Relaxed structures: amorphous SiO2/HfO2 with an oxide layer of 75% V and 25% Ag

Each slab has the added oxide between SiO2 below and HfO2 above. Learned potentials melted, quenched and relaxed it. DFT then relaxed only its middle, for up to 12 steps.

A slab (Ag2Hf24O112Si24V6), relaxed in r2SCAN:
168
Lattice="10.5 0 0 0 10.5 0 0 0 30" pbc="T T F"
O 1.396 0.926 5.445
O 4.021 1.155 5.487
O 2.792 8.955 5.492
O 6.609 2.054 5.641
O 0.823 3.657 5.751
Si 2.76 0.124 5.905
O 9.337 1.757 5.893
O 4.261 6.503 5.942
O 4.731 3.863 6.016
Si 0.438 2.083 6.135
Si 5.057 2.26 6.173
O 1.676 6.366 6.34
Si 2.963 7.455 6.323
Si 7.914 2.068 6.646
O 9.622 5.495 6.552
Si 0.707 5.04 6.689
Si 5.08 5.308 6.74
O 6.716 5.609 6.753
O 8.079 3.522 7.35
Si 8.201 5.135 7.322
O 2.84 0.066 7.525
O 0.707 1.94 7.717
O 7.493 1.018 7.836
O 5.08 1.998 7.786
O 3.342 8.028 7.8
O 5.368 9.921 8.1
O 1.086 4.467 8.201
O 4.499 5.243 8.27
Si 3.788 9.513 8.293
Si 6.01 0.874 8.515
O 8.447 5.785 8.779
Si 0.792 3.009 8.92
O 9.82 2.944 9.655
Si 4.272 5.705 9.794
O 0.106 6.898 9.818
O 3.716 9.789 9.936
O 2.829 6.451 9.951
O 6.027 0.732 10.121
O 1.808 2.777 10.125
Si 9.13 6.269 10.146
O 5.494 6.623 10.325
O 4.325 4.37 10.677
Si 1.48 6.876 10.703
Si 4.619 0.305 10.867
O 3.934 1.76 10.906
O 8.007 7.173 10.898
O 9.383 5.03 11.124
Si 9.421 3.432 11.158
Si 6.611 6.592 11.517
O 1.457 8.277 11.599
Si 1.592 2.52 11.726
O 8.016 2.884 11.723
Si 4.208 3.14 11.679
O 1.691 0.955 12.12
O 1.281 5.968 12.08
O 0.127 3.013 12.163
O 6.825 5.137 12.178
O 4.87 10.325 12.384
O 2.792 3.338 12.494
O 5.484 2.989 12.626
O 6.051 7.492 12.717
Si 6.975 3.627 12.755
Si 0.988 7.389 12.918
O 9.945 7.561 13.33
V 1.658 0.279 13.746
O 0.274 10.045 13.992
Si 4.626 10.177 13.989
Ag 2.865 5.241 14.081
O 3.048 9.624 14.087
O 1.964 7.379 14.182
O 7.439 3.458 14.274
Si 6.15 7.574 14.336
O 9.414 5.31 14.518
O 5.649 9.101 14.585
Si 9.268 6.895 14.651
O 4.603 1.052 14.849
O 7.718 7.402 14.781
O 1.926 1.424 14.964
O 5.209 6.507 15.123
O 3.768 3.725 15.385
O 10.283 2.552 15.563
Hf 8.857 3.787 15.642
O 7.111 0.459 15.735
V 2.303 8.422 15.736
O 10.081 7.293 16.011
V 4.009 2.267 16.058
O 3.838 8.541 16.32
O 1.474 9.693 16.399
O 2.141 6.791 16.585
Hf 0.749 1.304 16.745
O 9.428 0.264 16.873
Hf 4.37 6.59 17.016
V 7.837 0.772 17.09
O 5.292 2.538 17.141
O 8.081 2.582 17.25
O 2.657 2.106 17.3
O 9.57 4.982 17.334
V 0.458 6.219 17.398
Ag 8.299 8.013 17.36
O 6.091 7.537 17.544
O 1.453 5.117 18.204
O 0.361 2.769 18.332
O 4.151 4.925 18.386
O 0.233 7.439 18.527
O 7.192 10.18 18.506
O 7.287 4.806 18.703
O 4.019 10.13 18.733
O 0.594 0.143 18.751
O 3.836 7.477 18.765
Hf 2.256 3.391 19.016
Hf 8.978 3.455 19.019
Hf 5.664 3.55 18.966
Hf 5.428 8.751 19.008
O 4.113 2.404 19.636
O 7.105 2.284 19.674
O 9.417 1.688 20.213
Hf 7.639 0.511 20.346
Hf 3.615 0.605 20.306
V 0.423 0.686 20.276
Hf 3.763 6.104 20.312
O 1.801 1.8 20.376
Hf 7.426 6.014 20.376
O 8.992 7.181 20.447
O 5.783 7.283 20.399
Hf 0.357 7.926 20.522
O 2.476 4.484 20.666
O 8.938 4.469 20.713
O 5.58 4.658 20.746
O 2.083 7.104 20.715
O 5.685 10.136 20.741
O 1.823 9.806 20.805
O 9.409 9.796 20.77
O 0.381 0.593 22.429
O 3.891 0.593 22.431
O 7.381 0.594 22.432
O 0.386 5.844 22.429
O 3.889 5.842 22.43
O 7.383 5.844 22.43
O 0.386 3.313 22.618
O 3.888 3.312 22.62
O 7.39 3.313 22.622
O 0.382 8.564 22.633
O 3.885 8.563 22.63
O 7.38 8.562 22.631
Hf 2.137 4.427 22.907
Hf 5.638 4.43 22.907
Hf 9.137 4.428 22.909
Hf 2.133 9.675 22.914
Hf 5.633 9.68 22.919
Hf 9.13 9.676 22.916
Hf 0.384 1.84 24.012
Hf 3.886 1.841 24.014
Hf 7.386 1.842 24.016
Hf 0.382 7.087 24.019
Hf 3.884 7.088 24.019
Hf 7.38 7.088 24.02
O 2.134 0.541 24.386
O 5.634 0.545 24.395
O 9.131 0.542 24.388
O 2.135 2.983 24.432
O 5.636 2.988 24.433
O 9.138 2.986 24.438
O 2.133 5.788 24.385
O 5.635 5.79 24.389
O 9.134 5.79 24.387
O 2.133 8.231 24.441
O 5.631 8.235 24.448
O 9.129 8.232 24.443

A slab (Ag2Hf24O112Si24V6), relaxed in r2SCAN:
168
Lattice="10.5 0 0 0 10.5 0 0 0 30" pbc="T T F"
O 1.267 0.123 5.45
O 6.557 0.323 5.645
O 2.345 2.781 5.622
O 0.49 7.967 5.555
O 9.202 10.196 5.691
O 3.813 0.568 5.762
O 9.549 5.747 5.943
Si 0.176 9.542 6.022
Si 2.338 1.19 6.08
O 1.743 5.409 6.108
O 5.148 8.707 6.051
O 7.135 4.186 6.268
O 4.388 4.452 6.335
Si 0.481 6.482 6.341
Si 5.132 10.328 6.308
O 7.004 6.656 6.364
Si 2.765 4.144 6.477
Si 8.097 5.47 6.644
Si 7.849 10.387 6.576
Si 6.256 7.944 6.983
Si 5.749 4.013 7.159
O 7.51 8.94 7.246
O 0.181 9.492 7.637
O 1.971 1.234 7.663
O 5.652 2.505 7.713
O 7.8 0.941 7.837
O 5.297 0.058 7.933
O 0.517 6.892 7.915
O 2.685 3.723 8.048
O 8.501 5.274 8.219
O 5.387 7.601 8.313
Si 6.307 1.23 8.485
O 5.978 4.854 8.549
Si 0.326 8.301 8.705
Si 2.272 2.344 8.793
Si 7.445 4.721 9.327
O 1.634 8.556 9.591
O 0.851 2.492 9.652
O 7.71 3.189 9.846
O 9.589 8.342 9.764
Si 5.569 8.195 9.869
O 5.88 1.47 10.01
O 6.557 9.498 10.04
O 3.139 2.257 10.179
O 4.101 8.637 10.265
O 7.686 5.484 10.713
Si 2.644 8.344 10.822
Si 6.908 2.291 10.938
Si 1.744 2.695 11.012
O 6.097 7.293 11.138
O 2.521 6.805 11.32
Si 9.686 8.897 11.285
O 10.449 10.312 11.416
O 7.752 1.045 11.547
O 1.583 4.237 11.452
Si 7.043 10.068 11.494
O 4.089 4.668 11.67
O 8.219 9.064 11.926
O 2.389 9.556 11.878
Si 2.641 5.343 11.996
Si 7.068 6.28 11.97
O 6.153 3.056 12.114
O 1.557 1.666 12.232
O 10.442 7.861 12.277
Si 1.234 0.084 12.366
O 5.856 10.013 12.619
Si 5.187 4.189 12.753
O 6.132 5.468 13.009
O 8.311 6.594 12.967
O 2.448 5.444 13.58
Si 9.669 7.236 13.572
O 1.011 10.316 13.95
O 2.764 7.937 14.02
O 4.477 3.664 14.107
O 0.219 6.344 14.388
V 5.689 10.15 14.375
O 9.188 8.446 14.588
O 6.517 0.975 14.879
V 1.999 6.68 14.859
O 4.079 10.257 14.943
O 6.417 8.741 15.104
Hf 2.222 9.521 15.23
Ag 8.548 1.539 15.415
V 4.155 4.382 15.739
O 0.108 2.027 15.854
O 3.239 5.918 15.945
V 8.028 8.537 15.894
O 1.498 7.888 16.104
O 5.659 4.557 16.307
O 8.279 9.947 16.749
O 3.359 3.324 16.799
O 8.139 7.192 16.843
Ag 6.164 2.462 16.904
O 1.989 0.155 17.008
V 0.701 1.388 17.231
O 8.359 2.953 17.864
O 9.983 0.828 18.285
O 1.344 2.422 18.464
O 6.66 1.114 18.586
O 4.255 8.577 18.599
O 1.791 5.232 18.745
O 4.286 5.238 18.696
O 9.505 5.23 18.736
O 3.901 1.567 18.813
O 7.07 5.211 18.777
O 6.988 8.614 18.794
O 9.489 8.647 18.77
Hf 3.128 3.534 18.926
O 1.766 8.562 18.879
Hf 8.337 6.973 19.025
Hf 3.097 10.19 18.974
Hf 8.186 10.279 18.989
Hf 3.052 6.885 19.102
V 8.317 3.898 19.154
Hf 5.554 1.531 20.191
Hf 0.46 5.168 20.231
Hf 5.653 5.162 20.228
Hf 0.365 1.658 20.278
O 9.724 3.341 20.285
Hf 5.643 8.607 20.259
Hf 0.329 8.69 20.26
O 4.599 3.395 20.388
O 9.671 0.001 20.546
O 1.771 0.059 20.527
O 7.133 3.372 20.538
O 4.499 6.9 20.546
O 9.801 6.907 20.519
O 4.47 10.287 20.503
O 1.815 3.385 20.689
O 1.819 6.84 20.737
O 7.061 6.9 20.697
O 7.017 10.362 20.733
O 5.917 5.147 22.343
O 0.673 1.647 22.353
O 5.919 1.653 22.358
O 0.665 5.151 22.357
O 0.666 8.641 22.358
O 5.92 8.642 22.351
O 8.446 1.649 22.546
O 3.191 5.146 22.545
O 3.194 8.645 22.546
O 3.197 1.645 22.552
O 8.444 5.149 22.555
O 8.445 8.65 22.559
Hf 2.081 3.396 22.836
Hf 7.33 3.399 22.837
Hf 2.076 6.896 22.84
Hf 7.332 6.898 22.837
Hf 2.082 10.395 22.837
Hf 7.333 10.399 22.842
Hf 4.665 1.646 23.941
Hf 9.917 1.649 23.935
Hf 4.667 5.146 23.928
Hf 9.915 5.148 23.944
Hf 4.665 8.643 23.934
Hf 9.917 8.647 23.945
O 0.71 3.399 24.308
O 5.959 3.403 24.309
O 0.709 6.899 24.318
O 5.958 6.893 24.304
O 0.71 10.398 24.308
O 5.959 10.396 24.309
O 3.519 3.397 24.362
O 8.768 3.397 24.365
O 3.518 6.896 24.361
O 8.767 6.899 24.37
O 3.519 10.394 24.365
O 8.77 10.405 24.37

A slab (Ag2Hf24O112Si24V6), relaxed in r2SCAN:
168
Lattice="10.5 0 0 0 10.5 0 0 0 30" pbc="T T F"
O 7.506 3.908 5.293
O 5.923 6.235 5.483
O 10.264 2.8 5.571
Si 8.931 3.667 6.08
O 4.933 3.802 6.127
Si 6.281 4.722 6.055
O 3.517 6.931 6.112
O 5.306 8.948 6.125
O 1.143 0.468 6.201
O 2.437 2.69 6.207
Si 5.055 7.336 6.349
O 4.754 1.205 6.419
O 9.44 5.187 6.389
Si 0.943 2.064 6.486
O 1.452 8.335 6.607
Si 3.985 2.627 6.756
O 1.377 5.684 6.932
Si 2.263 7.018 7.115
Si 4.836 10.209 7.084
Si 1.723 9.815 7.186
O 8.547 2.899 7.462
O 6.855 5.044 7.544
O 3.308 9.922 7.511
Si 10.419 5.594 7.611
O 5.298 7.05 7.936
O 0.447 2.175 8.056
O 3.798 2.827 8.36
O 10.167 6.987 8.387
O 5.816 10.239 8.389
Si 6.586 6.3 8.528
Si 9.658 3 8.641
O 7.691 7.498 8.593
O 1.031 9.946 8.608
O 2.628 7.058 8.696
O 10.247 4.505 8.793
Si 9.044 7.298 9.493
O 5.86 2.203 9.61
Si 5.955 0.568 9.744
Si 4.426 2.991 9.871
O 6.387 5.551 9.934
O 9.055 2.589 10.066
Si 1.33 10.082 10.18
Si 2.798 7.358 10.265
O 3.99 4.471 10.376
O 9.562 8.513 10.357
O 7.314 0.196 10.5
O 2.346 0.768 10.505
O 8.775 6.172 10.632
O 4.77 10.422 10.641
O 1.993 8.69 10.676
O 4.347 7.524 10.796
O 2.152 6.116 11.085
Si 7.374 5.617 11.214
O 0.146 10.467 11.231
O 4.064 2.29 11.319
Si 3.647 0.752 11.443
Si 8.817 2.989 11.631
Si 3.151 4.991 11.706
O 7.699 4.169 11.821
Si 9.838 9.184 11.793
Si 7.511 0.318 12.104
O 6.593 6.663 12.193
Si 5.011 7.097 12.231
O 10.232 3.383 12.267
O 8.202 1.722 12.41
O 8.424 9.55 12.471
O 2.309 3.908 12.551
O 4.189 5.777 12.697
O 3.596 0.139 12.948
O 6.19 0.204 12.994
O 0.083 8.468 13.041
O 4.92 8.343 13.277
V 0.91 3.55 13.603
Si 4.922 9.938 13.617
O 0.584 4.895 14.328
O 9.771 2.33 14.601
O 8.54 7.403 14.591
V 9.642 8.581 14.604
O 1.846 2.486 14.843
O 8.821 10.18 14.968
Ag 6.662 6.851 15.144
O 5.012 10.171 15.216
V 9.139 1.241 15.653
O 4.817 6.041 15.656
O 0.138 8.287 15.891
Ag 2.211 8.204 16.062
V 1.278 2.133 16.441
O 0.142 0.791 16.54
O 7.841 1.89 16.566
O 6.723 4.43 16.921
V 5.33 9.779 16.923
O 0.365 3.403 16.985
O 3.928 3.875 16.999
V 5.133 5.105 16.977
O 6.836 8.943 16.995
O 4.004 8.668 17.088
O 2.29 1.792 17.802
O 5.254 0.695 17.87
Hf 7.41 2.981 18.306
O 4.919 6.239 18.392
O 1.883 6.989 18.711
O 9.061 7.114 18.689
O 9.119 1.88 18.754
O 8.886 4.356 18.754
O 1.949 9.486 18.83
O 9.107 9.635 18.79
Hf 3.616 3.097 18.865
Hf 7.474 8.4 18.925
O 1.924 4.19 18.957
Hf 0.092 3.22 19.075
O 5.556 3.663 19.06
Hf 3.604 8.119 19.104
O 5.48 9.034 19.096
Hf 0.238 8.231 19.158
O 7.033 1.49 19.904
O 3.744 1.447 20.082
O 7.032 6.817 20.149
Hf 5.477 0.264 20.197
Hf 8.982 0.516 20.228
Hf 2.012 0.316 20.312
O 0.484 1.614 20.295
Hf 5.484 5.4 20.273
Hf 1.96 5.683 20.321
Hf 8.845 5.718 20.273
O 3.735 6.758 20.569
O 0.195 6.857 20.606
O 3.693 4.245 20.71
O 0.107 4.364 20.748
O 7.342 9.594 20.701
O 7.264 4.395 20.81
O 3.66 9.495 20.768
O 0.22 9.577 20.765
O 1.964 0.227 22.411
O 5.465 0.231 22.411
O 8.966 0.226 22.412
O 1.963 5.474 22.395
O 5.461 5.478 22.394
O 8.967 5.475 22.398
O 1.964 2.945 22.596
O 5.466 2.949 22.598
O 8.968 2.945 22.594
O 1.964 8.2 22.602
O 5.466 8.203 22.606
O 8.964 8.199 22.602
Hf 0.217 4.061 22.877
Hf 3.714 4.061 22.877
Hf 7.218 4.061 22.875
Hf 0.215 9.313 22.894
Hf 3.715 9.313 22.893
Hf 7.216 9.315 22.895
Hf 1.965 1.476 23.993
Hf 5.466 1.479 23.993
Hf 8.967 1.479 23.993
Hf 1.964 6.72 23.984
Hf 5.464 6.721 23.984
Hf 8.964 6.723 23.985
O 7.213 5.426 24.348
O 0.218 0.18 24.37
O 3.716 0.179 24.369
O 7.216 0.181 24.37
O 0.215 2.623 24.412
O 3.714 2.622 24.409
O 7.218 2.624 24.408
O 0.218 5.425 24.354
O 3.713 5.424 24.352
O 0.213 7.867 24.415
O 3.713 7.865 24.413
O 7.215 7.867 24.417

A slab (Ag2Hf24O112Si24V6), relaxed in r2SCAN:
168
Lattice="10.5 0 0 0 10.5 0 0 0 30" pbc="T T F"
O 0.204 5.249 5.489
O 2.096 7.242 5.622
O 9.776 2.42 5.743
O 10 7.893 5.844
O 7.37 8.236 5.827
O 7.091 1.838 5.889
O 4.869 7.239 5.958
O 8.949 10.359 5.953
Si 0.604 6.722 6.109
Si 10.411 3.842 6.325
Si 8.625 1.405 6.375
Si 8.78 8.806 6.426
O 4.255 3.054 6.494
Si 3.409 7.758 6.467
O 3.461 9.398 6.491
Si 6.324 7.329 6.679
Si 5.748 2.313 6.777
O 1.421 3.504 6.908
O 7.015 5.874 6.869
O 9.135 4.276 7.238
O 5.224 0.851 7.298
Si 2.862 2.906 7.415
Si 3.783 0.12 7.522
O 2.651 1.291 7.485
O 6.499 3.457 7.649
Si 7.624 4.631 7.693
O 0.657 6.54 7.726
O 3.221 7.095 7.945
O 8.755 1.414 8.018
O 6.136 8.044 8.143
O 8.639 8.682 8.074
Si 1.826 6.92 8.768
O 3.176 3.6 8.874
Si 7.291 8.768 9.033
O 3.758 9.966 8.983
O 1.252 8.411 9.213
O 7.843 4.937 9.256
O 7.026 10.352 9.281
Si 8.402 0.837 9.455
O 9.719 10.466 9.875
O 10.247 4.055 9.954
O 1.766 5.912 10.017
Si 8.64 3.87 10.219
Si 0.419 9.384 10.226
O 8.215 2.266 10.271
O 7.626 8.036 10.427
Si 3.21 10.49 10.43
O 3.477 1.562 10.453
Si 3.312 3.143 10.465
Si 0.907 4.788 10.836
O 1.634 10.308 10.768
O 1.981 3.653 11.231
O 10.175 8.393 11.266
O 4.549 3.615 11.41
O 8.332 4.536 11.631
O 4.053 9.795 11.622
Si 8.597 8.304 11.719
O 0.212 5.432 12.162
O 8.184 9.659 12.456
Si 9.151 5.481 12.637
O 8.569 6.981 12.665
Si 5.124 3.917 12.903
O 5.271 5.551 12.912
O 6.621 3.272 13.05
Ag 6.588 0.422 13.22
Si 3.88 9.475 13.203
O 4.921 8.207 13.498
O 2.411 9.067 13.657
Ag 9.697 10.062 13.874
O 8.835 4.751 14.045
O 2.893 6.609 14.075
V 4.526 6.622 14.061
O 4.501 0.145 14.15
O 4.336 3.534 14.272
Si 7.649 3.666 14.282
O 8.318 2.22 14.678
Hf 1.709 8.155 15.342
O 0.71 10.109 15.378
O 6.748 4.136 15.514
O 5.071 6.312 15.688
O 10.146 7.699 15.661
O 6.218 1.497 16.123
Hf 4.555 0.097 16.235
Si 7.849 1.705 16.164
Hf 5.017 3.438 16.192
O 5.839 8.879 16.248
O 8.782 0.422 16.454
O 2.03 6.585 16.457
O 3.663 1.877 16.573
O 2.943 9.307 16.57
O 7.493 6.665 16.672
V 0.054 0.368 16.752
O 0.867 1.802 17.03
V 9.138 7.291 16.993
V 5.868 7.405 17
O 8.315 2.811 17.261
O 3.688 4.26 17.457
O 8.644 8.709 17.799
O 4.331 7.155 18.001
O 0.438 9.906 18.097
Hf 2.576 2.528 18.209
Hf 2.535 5.832 18.156
O 10.068 6.527 18.167
O 4.595 10.491 18.248
O 6.179 3.658 18.361
O 1.348 4.132 18.598
O 6.428 7.893 18.678
O 7.047 1.04 18.843
Hf 2.771 9.414 18.756
V 7.695 2.757 18.904
O 1.875 7.6 18.965
O 2.146 0.767 19.128
O 9.503 1.997 19.476
V 7.96 8.742 19.546
O 4.079 2.41 19.646
O 8.462 4.144 19.685
O 3.803 5.633 19.949
Hf 5.42 0.674 19.987
Hf 0.295 0.642 20.113
Hf 10.431 3.928 20.116
Hf 5.198 4.113 20.142
Hf 5.009 7.327 20.098
O 8.562 7.303 20.074
Hf 0.169 7.606 20.096
O 9.251 9.699 20.11
O 4.06 9.139 20.247
O 0.787 5.8 20.62
O 6.286 5.82 20.641
O 1.247 9.313 20.63
O 6.627 9.4 20.606
O 1.173 2.439 20.699
O 6.462 2.469 20.679
O 5.234 0.6 22.274
O 10.486 0.601 22.273
O 5.234 4.1 22.276
O 10.485 4.099 22.271
O 5.235 7.599 22.272
O 10.484 7.605 22.272
O 2.513 0.604 22.468
O 7.763 0.597 22.473
O 2.513 4.103 22.47
O 7.761 4.096 22.47
O 2.512 7.605 22.465
O 7.762 7.601 22.471
Hf 6.647 2.347 22.759
Hf 1.399 2.353 22.756
Hf 6.649 5.848 22.758
Hf 1.399 5.854 22.753
Hf 6.648 9.349 22.759
Hf 1.396 9.354 22.754
Hf 3.982 0.601 23.859
Hf 9.236 0.599 23.861
Hf 3.985 4.101 23.861
Hf 9.236 4.098 23.857
Hf 3.982 7.602 23.856
Hf 9.235 7.601 23.859
O 5.279 2.349 24.233
O 0.03 2.352 24.229
O 0.031 5.853 24.226
O 5.281 5.853 24.232
O 5.273 9.349 24.227
O 0.026 9.354 24.229
O 8.088 2.35 24.286
O 2.837 2.353 24.285
O 8.091 5.848 24.281
O 2.839 5.854 24.28
O 8.084 9.35 24.292
O 2.832 9.353 24.284

A slab (Ag2Hf24O112Si24V6), relaxed in r2SCAN:
168
Lattice="10.5 0 0 0 10.5 0 0 0 30" pbc="T T F"
O 5.003 0.852 5.446
O 7.592 0.254 5.456
O 8.409 8.034 5.461
O 2.281 0.068 5.732
O 10.147 10.115 5.682
O 7.334 5.437 5.833
O 4.732 4.597 5.896
O 6.743 2.852 6.002
Si 8.635 9.6 5.984
Si 6.46 1.243 6.116
Si 3.574 0.929 6.245
O 3.147 2.494 6.199
O 2.041 4.934 6.17
O 9.927 5.965 6.266
Si 8.407 6.592 6.292
Si 6.264 4.363 6.451
Si 3.355 4.049 6.584
Si 0.918 10.482 6.63
Si 0.693 5.272 7.037
O 0.814 1.424 7.353
O 8.428 9.501 7.593
O 3.861 0.274 7.72
O 6.341 0.931 7.709
O 0.218 3.897 7.702
O 7.872 6.981 7.784
O 0.94 9.397 7.834
O 5.873 8.886 7.9
O 6.105 4.55 8.083
O 3.555 4.084 8.21
O 1.153 6.205 8.265
Si 7.405 8.448 8.288
Si 0.314 2.493 8.443
Si 5.293 10.36 8.361
O 9.287 2.164 8.836
Si 4.897 4.13 9.124
Si 0.526 9.492 9.43
Si 1.196 6.744 9.737
O 9.717 10.354 9.849
O 1.171 2.554 9.859
O 5.28 2.771 9.885
O 0.196 7.99 9.905
O 7.52 8.356 9.914
O 2.72 7.188 10.004
O 5.189 10.428 9.956
Si 9.039 1.292 10.173
O 4.656 5.253 10.209
O 1.791 10.019 10.299
O 7.48 1.409 10.482
O 5.096 7.715 10.646
O 0.765 5.58 10.714
Si 3.985 6.583 10.766
Si 6.346 2.418 11.061
Si 6.594 7.955 11.186
O 9.78 1.899 11.484
Si 0.821 2.416 11.479
O 6.898 3.836 11.618
Si 5.228 10.405 11.58
Si 2.168 10.232 11.866
O 7.053 6.596 11.96
O 5.586 1.418 12.107
O 9.157 5.094 12.086
O 6.362 9.319 12.08
O 3.752 10.033 12.127
O 1.754 1.281 12.19
Si 0.239 5.269 12.192
O 3.541 6.175 12.255
O 0.886 3.769 12.385
Si 7.589 5.103 12.398
O 1.407 9.117 12.782
O 0.605 6.558 13.141
Si 1.196 7.916 13.868
O 7.38 4.806 13.969
V 3.406 5.924 13.973
O 2.649 4.548 14.325
O 2.608 7.422 14.522
O 4.941 5.825 14.685
O 8.366 2.407 14.782
O 9.608 5.184 15.094
O 0.326 8.516 15.115
Ag 7.51 0.45 15.27
V 8.222 3.937 15.314
O 6.311 9.145 15.633
Ag 2.144 2.661 15.812
O 1.206 0.54 15.997
O 6.892 4.107 16.422
V 0.322 9.755 16.449
Hf 5.205 5.082 16.537
O 1.358 5.374 16.468
V 10.289 5.37 16.693
V 5.198 8.854 16.791
O 9.241 10.345 16.782
O 3.973 3.671 16.906
O 9.406 3.734 16.94
O 4.07 10.103 16.86
O 4.605 7.127 17.043
O 9.606 6.989 17.335
O 0.657 9.373 18.167
O 5.86 9.094 18.403
O 5.323 5.177 18.616
O 0.001 1.742 18.695
O 5.261 1.731 18.68
O 10.454 5.14 18.716
O 2.75 1.699 18.761
O 7.999 1.693 18.769
O 8.049 5.439 18.817
Hf 9.32 0.062 18.905
O 2.775 5.219 18.854
O 3.11 8.673 18.92
Hf 4.071 0.078 18.966
Hf 4.003 3.38 18.974
Hf 9.288 3.37 18.995
V 9.182 6.845 19.018
O 8.481 8.535 18.963
Hf 3.956 6.849 19.07
O 0.126 7.146 20.071
Hf 1.347 1.708 20.239
Hf 6.586 1.714 20.228
Hf 1.34 5.185 20.249
Hf 1.473 8.816 20.157
Hf 6.625 5.227 20.276
O 5.479 7.069 20.338
Hf 6.794 8.747 20.258
O 0.192 10.404 20.45
O 0.196 3.453 20.511
O 5.453 3.496 20.471
O 5.468 10.416 20.48
O 7.966 3.523 20.646
O 7.999 10.462 20.646
O 2.698 3.464 20.675
O 7.977 6.939 20.747
O 2.61 6.956 20.716
O 2.73 10.495 20.663
O 1.57 1.728 22.353
O 6.819 1.731 22.364
O 1.567 5.232 22.357
O 6.814 5.234 22.37
O 1.566 8.723 22.353
O 6.813 8.726 22.366
O 4.099 1.727 22.554
O 9.346 1.729 22.558
O 4.097 5.227 22.551
O 9.343 5.229 22.558
O 4.095 8.725 22.559
O 9.342 8.724 22.562
Hf 2.983 3.476 22.836
Hf 2.98 6.975 22.839
Hf 2.985 10.475 22.836
Hf 8.234 10.476 22.848
Hf 8.231 3.477 22.851
Hf 8.227 6.977 22.852
Hf 0.323 1.725 23.941
Hf 5.568 1.725 23.948
Hf 0.318 5.225 23.944
Hf 0.322 8.723 23.943
Hf 5.563 5.226 23.951
Hf 5.567 8.725 23.951
O 1.617 3.472 24.31
O 6.863 3.473 24.325
O 1.617 6.978 24.317
O 6.863 6.981 24.331
O 1.617 10.473 24.307
O 6.863 10.478 24.319
O 4.42 3.479 24.367
O 9.676 3.479 24.372
O 4.42 6.973 24.37
O 9.674 6.973 24.375
O 4.421 10.477 24.37
O 9.677 10.477 24.37
